Computed properties of Fe3GaPb2 (P6/mmm)

This crystal was modelled from Fe3GaSn2 (P6/mmm; itself a constructed crystal) by replacing Sn by Pb.

Method
Our DFT code relaxed the cell in r2SCAN, with our DFT code's soft PAW datasets, plane waves to 500 eV, Gaussian smearing of 0.1 eV. A copy was also relaxed with the hybrid HSE06 (our DFT code) and PBEsol (our DFT code).

Computing times, on virtual CPUs of a shared AMD EPYC server
Method | k-points | One run
r2SCAN (our DFT code) | 7×7×4 | 98 s on 1 CPU
PBEsol (our DFT code) | 7×7×4 | 58 s on 1 CPU
LAK (VASP) | 7×7×4 | not given
HSE06 (our DFT code) | 7×7×4 | 39 s on 16 CPUs
HSE12 (our DFT code) | 7×7×4 | 45 s on 16 CPUs
PBEsol+DMFT (w2dynamics) | 10×10×10 | not given
One run is the wall time to compute the 12-atom cell from scratch, at fixed geometry with those k-points, plus any analysis of its bands, orbitals and charges, which differs between methods. DMFT's k-points and times are for primitive cells, which can have fewer atoms, and one run covers its bands and all the iterations of its loop.

r2SCAN tends to overstate a metal's moments. HSE06 tends to make a metal's bands too wide and its moments too large, so a GGA is often nearer to measurement. The density of states is a broadened average over interpolated bands, and can be 20% or more from the value at the Fermi level itself. Bulk Fe3GaPb2 was computed with one antiparallel order, which can lower its symmetry. At its relaxed geometry under PBEsol, the parallel order ends about 20 meV per magnetic atom higher, and no other order was tried. That test may not hold for r2SCAN, which finds much larger moments.

Structure
data_Fe3GaPb2
_symmetry_space_group_name_H-M 'P6/mmm'
_symmetry_Int_Tables_number 191
_cell_length_a 5.222
_cell_length_b 5.222
_cell_length_c 4.72
_cell_angle_alpha 90
_cell_angle_beta 90
_cell_angle_gamma 120
loop_
_atom_site_label
_atom_site_fract_x
_atom_site_fract_y
_atom_site_fract_z
Fe1 0 0.5 0
Ga1 0 0 0
Pb1 0.3333 0.6667 0.5

Properties
Formation energy (eV/atom): r2SCAN gives 0.242, HSE06 gives 0.207, PBEsol gives 0.217
Volume per atom (Å³): r2SCAN gives 18.58, HSE06 gives 19.71, PBEsol gives 17.48
Bulk modulus (GPa): PBEsol gives 107
Density of states within 0.4 eV of E_F (states/eV per atom): r2SCAN gives 0.49, HSE06 gives 0.41, PBEsol gives 0.59
Shear modulus (GPa): PBEsol gives 47

It has no band gap in r2SCAN, and the states at the Fermi level are mainly Fe d. It has none in HSE06 or HSE12 either. Dynamical mean-field theory (PBEsol+DMFT in w2dynamics; U = 6.6 eV and J = 0.82 eV on Fe d) describes the paramagnet at 600 K. Such results depend on U and J. The paramagnet is a bad metal, in which d electrons of Fe scatter too strongly to form quasiparticles, so it has no mass enhancement. It has unscreened d moments of up to 2.1 μB.

Stability
At 0 K, r2SCAN finds no imaginary vibration at the zone centre. In r2SCAN it is unstable against its elements.